Relaxed structures from a DFT study of an N vacancy near the interface of pseudomorphic Al0.25Ga0.75N on GaN(0001)

They can include metastable forms and reference structures, such as a clean host or a free molecule. Learned potentials proposed many of the starting structures, and made any amorphous part.

A periodic cell (Al40Ga280N319, charge -1), relaxed in HSE06:
639
Lattice="12.7344 11.0283 0 -12.7344 11.0283 0 0 0 25.7721" pbc="T T T"
N -0.001 1.841 0.709
N -4.778 4.595 0.714
N -1.591 4.594 0.709
N 1.59 4.594 0.706
N 4.778 4.594 0.706
N -6.368 7.353 0.67
N -3.185 7.355 0.71
N -0.001 7.353 0.663
N 3.183 7.356 0.706
N 6.368 7.353 0.663
N -11.141 10.108 0.711
N -7.962 10.108 0.711
N -4.774 10.108 0.711
N -1.595 10.108 0.71
N 1.593 10.109 0.708
N 4.773 10.11 0.709
N 7.961 10.109 0.713
N 11.14 10.109 0.713
N -9.551 12.866 0.663
N -6.367 12.868 0.708
N -3.184 12.866 0.666
N -0.001 12.869 0.711
N 3.182 12.867 0.668
N 6.366 12.87 0.715
N 9.55 12.867 0.668
N -4.777 15.622 0.708
N -1.59 15.623 0.712
N 1.589 15.623 0.714
N 4.776 15.623 0.715
N -3.184 18.383 0.712
N -0.001 18.381 0.67
N 3.183 18.383 0.714
Ga -3.184 3.671 1.336
Ga -0.001 3.677 1.345
Ga 3.184 3.671 1.329
Ga -4.78 6.436 1.338
Ga -1.588 6.436 1.332
Ga 1.586 6.437 1.329
Ga 4.781 6.437 1.328
Ga -6.368 9.185 1.337
Ga -3.184 9.19 1.349
Ga -0.001 9.185 1.332
Ga 3.183 9.192 1.344
Ga 6.367 9.186 1.333
Ga -4.771 11.95 1.334
Ga -1.597 11.95 1.335
Ga -11.139 11.951 1.332
Ga -7.964 11.95 1.333
Ga 1.596 11.95 1.335
Ga 4.77 11.951 1.336
Ga 7.964 11.952 1.338
Ga 11.137 11.951 1.336
Ga -6.367 14.704 1.343
Ga -3.184 14.699 1.334
Ga 0 14.705 1.35
Ga 3.183 14.7 1.338
Ga -4.78 17.465 1.333
Ga -1.587 17.465 1.337
Ga 1.587 17.465 1.339
Ga 4.779 17.465 1.339
Ga 0 20.215 1.338
Ga -9.552 9.192 1.35
Ga 9.551 9.192 1.35
Ga 6.367 14.706 1.352
N -3.181 3.676 3.293
N 0.003 3.679 3.296
N 3.188 3.675 3.286
N -4.775 6.436 3.296
N -1.589 6.436 3.288
N 1.593 6.438 3.286
N 4.783 6.438 3.283
N -9.549 9.193 3.303
N -6.365 9.189 3.295
N -3.181 9.191 3.301
N 0.001 9.192 3.288
N 3.187 9.196 3.295
N 6.371 9.192 3.29
N 9.555 9.194 3.303
N -11.139 11.95 3.288
N -7.957 11.948 3.289
N -4.77 11.948 3.292
N -1.592 11.95 3.292
N 1.596 11.951 3.292
N 4.776 11.953 3.293
N 7.965 11.953 3.295
N 11.143 11.952 3.293
N -6.361 14.704 3.295
N -3.18 14.703 3.292
N 0.003 14.707 3.302
N 3.186 14.705 3.295
N 6.37 14.708 3.304
N -4.773 17.465 3.29
N -1.587 17.465 3.294
N 1.592 17.466 3.296
N 4.779 17.465 3.297
N 0.002 20.22 3.295
Ga 0.003 1.84 3.93
Ga -4.769 4.598 3.937
Ga -1.589 4.598 3.93
Ga 1.597 4.598 3.923
Ga 4.781 4.599 3.92
Ga -6.364 7.353 3.939
Ga -3.18 7.352 3.934
Ga 0 7.355 3.928
Ga 3.189 7.356 3.92
Ga 6.372 7.356 3.929
Ga -11.141 10.114 3.935
Ga -7.956 10.111 3.933
Ga -4.773 10.11 3.933
Ga -1.589 10.111 3.931
Ga 1.593 10.112 3.928
Ga 4.78 10.114 3.928
Ga 7.962 10.114 3.932
Ga 11.147 10.116 3.936
Ga -9.548 12.865 3.928
Ga -6.364 12.866 3.928
Ga -3.181 12.867 3.934
Ga 0.002 12.867 3.932
Ga 3.186 12.869 3.935
Ga 6.371 12.869 3.933
Ga 9.556 12.871 3.94
Ga -4.77 15.626 3.928
Ga -1.59 15.627 3.932
Ga 1.595 15.627 3.934
Ga 4.778 15.627 3.935
Ga -3.18 18.383 3.932
Ga 0.003 18.385 3.938
Ga 3.186 18.383 3.936
N 0.007 1.844 5.882
N -4.765 4.598 5.894
N -1.585 4.599 5.882
N 1.603 4.602 5.876
N 4.79 4.601 5.871
N -6.361 7.354 5.893
N -3.176 7.352 5.89
N -0.001 7.358 5.879
N 3.196 7.362 5.871
N 6.377 7.359 5.883
N -11.139 10.117 5.891
N -7.954 10.11 5.889
N -4.77 10.109 5.89
N -1.589 10.112 5.887
N 1.595 10.114 5.883
N 4.783 10.117 5.883
N 7.966 10.117 5.887
N 11.15 10.119 5.893
N -9.546 12.863 5.879
N -6.361 12.866 5.884
N -3.179 12.868 5.889
N 0.004 12.869 5.888
N 3.188 12.871 5.889
N 6.374 12.872 5.889
N 9.56 12.873 5.896
N -4.766 15.628 5.883
N -1.586 15.628 5.888
N 1.597 15.628 5.89
N 4.781 15.628 5.891
N -3.176 18.387 5.887
N 0.005 18.387 5.892
N 3.188 18.386 5.892
Ga -3.169 3.684 6.539
Ga 0.009 3.682 6.52
Ga 3.2 3.676 6.501
Ga -4.767 6.436 6.533
Ga -1.584 6.43 6.533
Ga 1.6 6.448 6.501
Ga 4.784 6.438 6.513
Ga -9.549 9.198 6.532
Ga -6.363 9.192 6.53
Ga -3.178 9.188 6.531
Ga 0.004 9.193 6.524
Ga 3.191 9.198 6.518
Ga 6.374 9.197 6.523
Ga 9.558 9.198 6.528
Ga -7.954 11.949 6.525
Ga -4.771 11.947 6.527
Ga -1.588 11.948 6.526
Ga 1.596 11.95 6.525
Ga -11.141 11.957 6.533
Ga 4.782 11.953 6.525
Ga 7.967 11.954 6.529
Ga 11.155 11.958 6.539
Ga -6.357 14.706 6.518
Ga -3.177 14.707 6.524
Ga 0.005 14.708 6.526
Ga 3.189 14.709 6.528
Ga 6.375 14.71 6.53
Ga -4.767 17.466 6.522
Ga -1.586 17.467 6.527
Ga 1.597 17.467 6.53
Ga 4.779 17.466 6.531
Ga 0.006 20.227 6.532
N 3.219 3.671 8.441
N 1.605 6.465 8.441
N -3.16 3.687 8.495
N 0.025 3.691 8.467
N -4.765 6.437 8.487
N -1.58 6.424 8.488
N 4.789 6.44 8.464
N -9.552 9.201 8.49
N -6.362 9.192 8.484
N -3.176 9.183 8.488
N 0.005 9.195 8.477
N 3.194 9.205 8.472
N 6.376 9.199 8.476
N 9.561 9.201 8.484
N -7.952 11.948 8.478
N -4.768 11.944 8.481
N -1.587 11.948 8.481
N -11.145 11.964 8.488
N 1.596 11.952 8.479
N 4.783 11.957 8.479
N 7.968 11.956 8.482
N 11.162 11.966 8.494
N -6.348 14.704 8.473
N -3.173 14.706 8.478
N 0.007 14.708 8.483
N 3.19 14.711 8.482
N 6.377 14.713 8.486
N -4.764 17.467 8.476
N -1.584 17.467 8.481
N 1.597 17.468 8.484
N 4.779 17.469 8.485
N 0.008 20.229 8.486
Ga -4.757 4.599 9.128
Ga 1.635 4.62 9.052
Ga 4.792 4.601 9.102
Ga -3.166 7.341 9.135
Ga -6.358 7.353 9.123
Ga 0.009 7.352 9.113
Ga 3.198 7.362 9.102
Ga 6.377 7.359 9.11
Ga -11.142 10.132 9.135
Ga -7.953 10.114 9.124
Ga -4.768 10.106 9.124
Ga -1.585 10.108 9.122
Ga 1.596 10.112 9.116
Ga 4.785 10.119 9.116
Ga 7.966 10.119 9.121
Ga 11.153 10.127 9.127
Ga -9.545 12.873 9.114
Ga -6.361 12.866 9.117
Ga -3.178 12.867 9.117
Ga 0.004 12.867 9.119
Ga 3.188 12.871 9.117
Ga 6.376 12.873 9.122
Ga 9.562 12.875 9.127
Ga -4.763 15.628 9.115
Ga -1.586 15.629 9.119
Ga 1.598 15.63 9.121
Ga 4.782 15.63 9.123
Ga -3.175 18.389 9.119
Ga 0.006 18.392 9.121
Ga 3.187 18.39 9.125
Ga 0.013 1.877 9.16
Ga -1.553 4.588 9.16
N 1.718 4.667 10.951
N 0.007 1.91 11.122
N -4.757 4.596 11.079
N -1.526 4.565 11.123
N 4.82 4.607 11.052
N -3.159 7.328 11.093
N 0.006 7.349 11.063
N -6.36 7.351 11.075
N 3.218 7.381 11.052
N 6.384 7.362 11.061
N -11.15 10.144 11.093
N -7.954 10.113 11.078
N -4.768 10.1 11.08
N -1.586 10.106 11.077
N 1.592 10.112 11.073
N 4.789 10.125 11.071
N 7.962 10.118 11.075
N 11.152 10.13 11.078
N -9.548 12.871 11.063
N -6.36 12.86 11.074
N -3.18 12.864 11.07
N 0 12.865 11.075
N 3.183 12.871 11.07
N 6.37 12.872 11.077
N 9.551 12.87 11.072
N -4.754 15.628 11.07
N -1.587 15.629 11.075
N 1.596 15.632 11.077
N 4.776 15.632 11.078
N -3.174 18.387 11.074
N 0.004 18.393 11.074
N 3.183 18.393 11.082
Ga -3.155 3.674 11.732
Ga 3.225 3.69 11.678
Ga -4.767 6.429 11.723
Ga 4.793 6.441 11.699
Ga 1.625 6.46 11.678
Ga -9.56 9.212 11.711
Ga -6.367 9.188 11.718
Ga -3.173 9.17 11.71
Ga 0.003 9.177 11.714
Ga 3.196 9.204 11.698
Ga 6.374 9.194 11.711
Ga 9.558 9.203 11.705
Ga -4.77 11.94 11.714
Ga -1.592 11.942 11.714
Ga 1.594 11.948 11.713
Ga -7.966 11.955 11.714
Ga 4.777 11.958 11.715
Ga 7.965 11.956 11.72
Ga 11.153 11.978 11.731
Ga -6.347 14.705 11.698
Ga -3.174 14.701 11.713
Ga 0.004 14.706 11.703
Ga 3.186 14.707 11.715
Ga 6.376 14.712 11.708
Ga -4.768 17.467 11.71
Ga -1.585 17.469 11.715
Ga 1.59 17.471 11.717
Ga 4.777 17.471 11.718
Ga 0 20.234 11.722
Ga 0.192 3.786 11.838
Ga -1.56 6.392 11.755
Ga -11.162 11.997 11.755
N 3.238 3.642 13.636
N 1.59 6.496 13.636
N 3.188 9.199 13.645
N -6.352 14.697 13.645
N -3.271 3.611 13.674
N -1.531 6.315 13.712
N -4.813 6.446 13.682
N 4.816 6.453 13.659
N -3.177 9.147 13.658
N -0.012 9.131 13.673
N -9.584 9.223 13.659
N -6.378 9.155 13.677
N 6.359 9.151 13.671
N 9.533 9.171 13.652
N -4.749 11.949 13.675
N 7.952 11.949 13.68
N 11.04 11.911 13.673
N -8.013 11.966 13.673
N -1.628 11.951 13.675
N 1.611 11.956 13.673
N 4.731 11.967 13.674
N -11.215 12.062 13.712
N -3.18 14.661 13.673
N -0.004 14.699 13.651
N 3.168 14.669 13.675
N 6.334 14.707 13.654
N -4.806 17.469 13.671
N -1.562 17.476 13.676
N 1.555 17.482 13.677
N 4.791 17.491 13.679
N -0.01 20.188 13.681
Ga 1.516 4.551 14.025
Ga -4.804 4.59 14.297
Ga 4.785 4.596 14.277
Ga -3.152 7.285 14.295
Al -0.001 7.306 14.267
Al 6.367 7.348 14.27
Al -6.372 7.353 14.28
Ga 3.192 7.354 14.277
Ga -7.975 10.116 14.291
Ga -4.77 10.085 14.289
Ga -1.597 10.088 14.29
Ga 1.584 10.091 14.283
Ga 4.77 10.11 14.288
Ga 7.95 10.099 14.291
Ga 11.122 10.095 14.296
Ga -11.185 10.175 14.295
Al 9.512 12.848 14.282
Al -9.59 12.889 14.267
Ga -6.38 12.861 14.283
Al -3.189 12.856 14.275
Ga -0.008 12.86 14.289
Al 3.17 12.863 14.276
Ga 6.348 12.871 14.293
Ga -4.775 15.615 14.288
Ga -1.592 15.619 14.29
Ga 1.581 15.625 14.291
Ga 4.756 15.629 14.292
Ga -3.19 18.373 14.29
Al -0.004 18.387 14.279
Ga 3.167 18.406 14.291
Ga -0.222 2.012 14.368
Ga -1.556 4.319 14.37
N 1.503 4.544 16.116
N 4.792 4.573 16.236
N -6.378 7.35 16.176
N -0.015 7.343 16.165
N 6.36 7.345 16.168
N 3.174 7.375 16.237
N -7.999 10.091 16.249
N -4.752 10.086 16.246
N -1.629 10.084 16.247
N 1.613 10.084 16.242
N 4.734 10.085 16.247
N -9.566 12.858 16.165
N -6.376 12.896 16.241
N -3.191 12.86 16.171
N -0.01 12.896 16.247
N 3.17 12.862 16.172
N 9.526 12.855 16.186
N -4.815 15.598 16.246
N -1.57 15.601 16.248
N 1.55 15.604 16.248
N -3.194 18.405 16.249
N -0.009 18.377 16.175
N 3.173 18.416 16.249
N -0.025 1.833 16.331
N -4.832 4.573 16.258
N -1.611 4.578 16.332
N -3.195 7.381 16.25
N -11.125 10.088 16.251
N 7.976 10.082 16.252
N 11.094 10.076 16.257
N 6.348 12.898 16.253
N 4.787 15.605 16.25
Al -0.03 3.66 16.832
Ga 3.136 3.673 16.789
Ga 1.565 6.393 16.789
Ga 4.771 6.429 16.838
Al -9.563 9.192 16.843
Ga -6.378 9.181 16.848
Al -3.192 9.181 16.841
Ga -0.006 9.166 16.841
Al 3.171 9.176 16.838
Ga 6.355 9.173 16.848
Al 9.536 9.179 16.85
Ga -4.779 11.946 16.843
Ga -1.607 11.942 16.846
Ga 1.588 11.942 16.846
Ga 4.753 11.944 16.85
Ga -7.982 11.955 16.841
Al -6.383 14.699 16.837
Ga -3.193 14.69 16.847
Al -0.009 14.699 16.845
Ga -4.793 17.457 16.847
Ga -1.593 17.461 16.85
Ga 1.575 17.465 16.85
Ga 4.771 17.466 16.849
Ga -3.218 3.656 16.876
Ga -4.792 6.431 16.852
Ga -1.6 6.43 16.853
Ga -11.151 11.945 16.853
Ga 7.946 11.942 16.855
Ga 11.106 11.932 16.875
Ga 3.17 14.692 16.85
Al 6.347 14.701 16.851
Ga -0.012 20.21 16.852
N -0.006 3.674 18.739
N -9.56 9.187 18.738
N -3.193 9.187 18.737
N 3.173 9.183 18.733
N 9.538 9.181 18.744
N -6.377 14.699 18.732
N -0.009 14.7 18.739
N 6.351 14.699 18.745
N -3.208 3.627 18.833
N 3.164 3.639 18.77
N -4.819 6.449 18.813
N 1.549 6.436 18.771
N 4.799 6.446 18.799
N -1.57 6.455 18.819
N -0.007 9.147 18.802
N 6.356 9.145 18.807
N -6.377 9.151 18.808
N -11.114 11.958 18.818
N -8 11.965 18.803
N -4.751 11.962 18.803
N -1.632 11.96 18.806
N 1.615 11.961 18.805
N 4.73 11.959 18.809
N 7.974 11.957 18.816
N 11.087 11.954 18.833
N -3.192 14.662 18.806
N 3.172 14.662 18.809
N -4.818 17.474 18.806
N -1.568 17.475 18.809
N 1.551 17.476 18.809
N 4.798 17.477 18.809
N -0.01 20.176 18.813
Ga -0.01 1.841 19.399
Ga -4.798 4.588 19.419
Ga -1.596 4.587 19.399
Ga 1.574 4.585 19.399
Ga 4.763 4.583 19.389
Al -0.004 7.342 19.395
Ga 3.167 7.347 19.389
Al 6.356 7.345 19.405
Al -6.377 7.35 19.41
Ga -3.192 7.357 19.412
Ga -11.144 10.103 19.412
Ga -7.976 10.105 19.406
Ga -4.777 10.102 19.407
Ga -1.605 10.098 19.405
Ga 1.589 10.099 19.404
Ga 4.757 10.097 19.407
Ga 7.953 10.098 19.413
Ga 11.124 10.096 19.418
Al -9.561 12.87 19.395
Ga -6.377 12.87 19.403
Al -3.192 12.861 19.406
Ga -0.009 12.868 19.408
Al 3.172 12.861 19.409
Ga 6.353 12.869 19.413
Al 9.532 12.857 19.424
Ga -4.794 15.613 19.405
Ga -1.594 15.615 19.409
Ga 1.575 15.616 19.41
Ga 4.769 15.617 19.412
Ga -3.194 18.381 19.411
Al -0.008 18.377 19.41
Ga 3.175 18.387 19.41
N -0.002 7.348 21.291
N 6.36 7.348 21.297
N -6.376 7.351 21.301
N -9.556 12.868 21.291
N -3.19 12.863 21.297
N 3.175 12.864 21.3
N 9.539 12.861 21.313
N -0.007 18.376 21.302
N -0.008 1.872 21.366
N -4.819 4.576 21.378
N -1.568 4.573 21.366
N 1.554 4.574 21.363
N 4.799 4.572 21.355
N -3.192 7.388 21.372
N 3.175 7.385 21.355
N -11.117 10.086 21.373
N -7.999 10.089 21.367
N -4.75 10.088 21.368
N -1.63 10.087 21.366
N 1.618 10.088 21.365
N 4.735 10.087 21.367
N 7.983 10.085 21.373
N 11.103 10.083 21.377
N -6.373 12.9 21.364
N -0.007 12.901 21.368
N 6.357 12.901 21.374
N -4.815 15.6 21.366
N -1.566 15.601 21.369
N 1.552 15.602 21.37
N 4.799 15.603 21.372
N -3.191 18.413 21.371
N 3.177 18.415 21.371
Ga -3.191 3.666 21.971
Al -0.008 3.673 21.964
Ga 3.176 3.666 21.964
Ga -4.79 6.437 21.973
Ga -1.589 6.434 21.963
Ga 1.579 6.433 21.964
Ga 4.773 6.432 21.959
Al -9.557 9.189 21.973
Ga -6.374 9.181 21.97
Al -3.19 9.188 21.971
Ga -0.006 9.176 21.965
Al 3.176 9.184 21.965
Ga 6.359 9.177 21.97
Al 9.543 9.186 21.976
Ga -4.775 11.949 21.968
Ga -1.605 11.947 21.968
Ga 1.592 11.947 21.969
Ga 4.759 11.947 21.971
Ga 7.956 11.947 21.977
Ga 11.129 11.948 21.97
Ga -11.142 11.952 21.963
Ga -7.974 11.951 21.965
Al -6.376 14.702 21.964
Ga -3.191 14.692 21.969
Al -0.007 14.701 21.972
Ga 3.176 14.693 21.973
Al 6.358 14.702 21.977
Ga -4.79 17.461 21.969
Ga -1.591 17.462 21.972
Ga 1.578 17.463 21.973
Ga 4.776 17.464 21.973
Ga -0.006 20.206 21.974
N -3.189 3.636 23.93
N 3.18 3.635 23.924
N -0.004 3.675 23.862
N -4.815 6.453 23.931
N -1.561 6.452 23.924
N 1.554 6.452 23.924
N 4.805 6.451 23.921
N -6.371 9.15 23.928
N -0.004 9.149 23.924
N 6.363 9.149 23.928
N -9.554 9.189 23.867
N -3.188 9.19 23.866
N 3.179 9.188 23.861
N 9.546 9.188 23.869
N -11.111 11.966 23.925
N -7.997 11.966 23.925
N -4.745 11.966 23.927
N -1.63 11.966 23.927
N 1.622 11.966 23.928
N 4.736 11.965 23.93
N 7.987 11.965 23.933
N 11.104 11.965 23.93
N -6.371 14.703 23.86
N -3.187 14.663 23.927
N -0.004 14.703 23.867
N 3.179 14.664 23.931
N 6.362 14.703 23.871
N -4.813 17.479 23.927
N -1.561 17.48 23.93
N 1.554 17.48 23.931
N 4.806 17.48 23.931
N -0.004 20.177 23.932
Ga -0.003 1.842 24.526
Ga -4.784 4.592 24.532
Ga -1.591 4.592 24.526
Ga 1.583 4.591 24.524
Ga 4.776 4.591 24.524
Al -6.371 7.352 24.541
Ga -3.186 7.356 24.528
Al -0.004 7.351 24.535
Ga 3.18 7.355 24.524
Al 6.363 7.35 24.535
Ga -11.141 10.107 24.529
Ga -7.967 10.106 24.529
Ga -4.775 10.106 24.529
Ga -1.599 10.105 24.528
Ga 1.592 10.104 24.526
Ga 4.766 10.105 24.527
Ga 7.959 10.105 24.532
Ga 11.135 10.106 24.531
Al -9.554 12.865 24.535
Ga -6.371 12.87 24.526
Al -3.187 12.865 24.538
Ga -0.004 12.87 24.529
Al 3.179 12.865 24.54
Ga 6.362 12.87 24.533
Al 9.547 12.865 24.539
Ga -4.784 15.619 24.526
Ga -1.591 15.619 24.53
Ga 1.584 15.62 24.532
Ga 4.775 15.62 24.533
Ga -3.187 18.384 24.531
Al -0.003 18.379 24.542
Ga 3.18 18.385 24.532
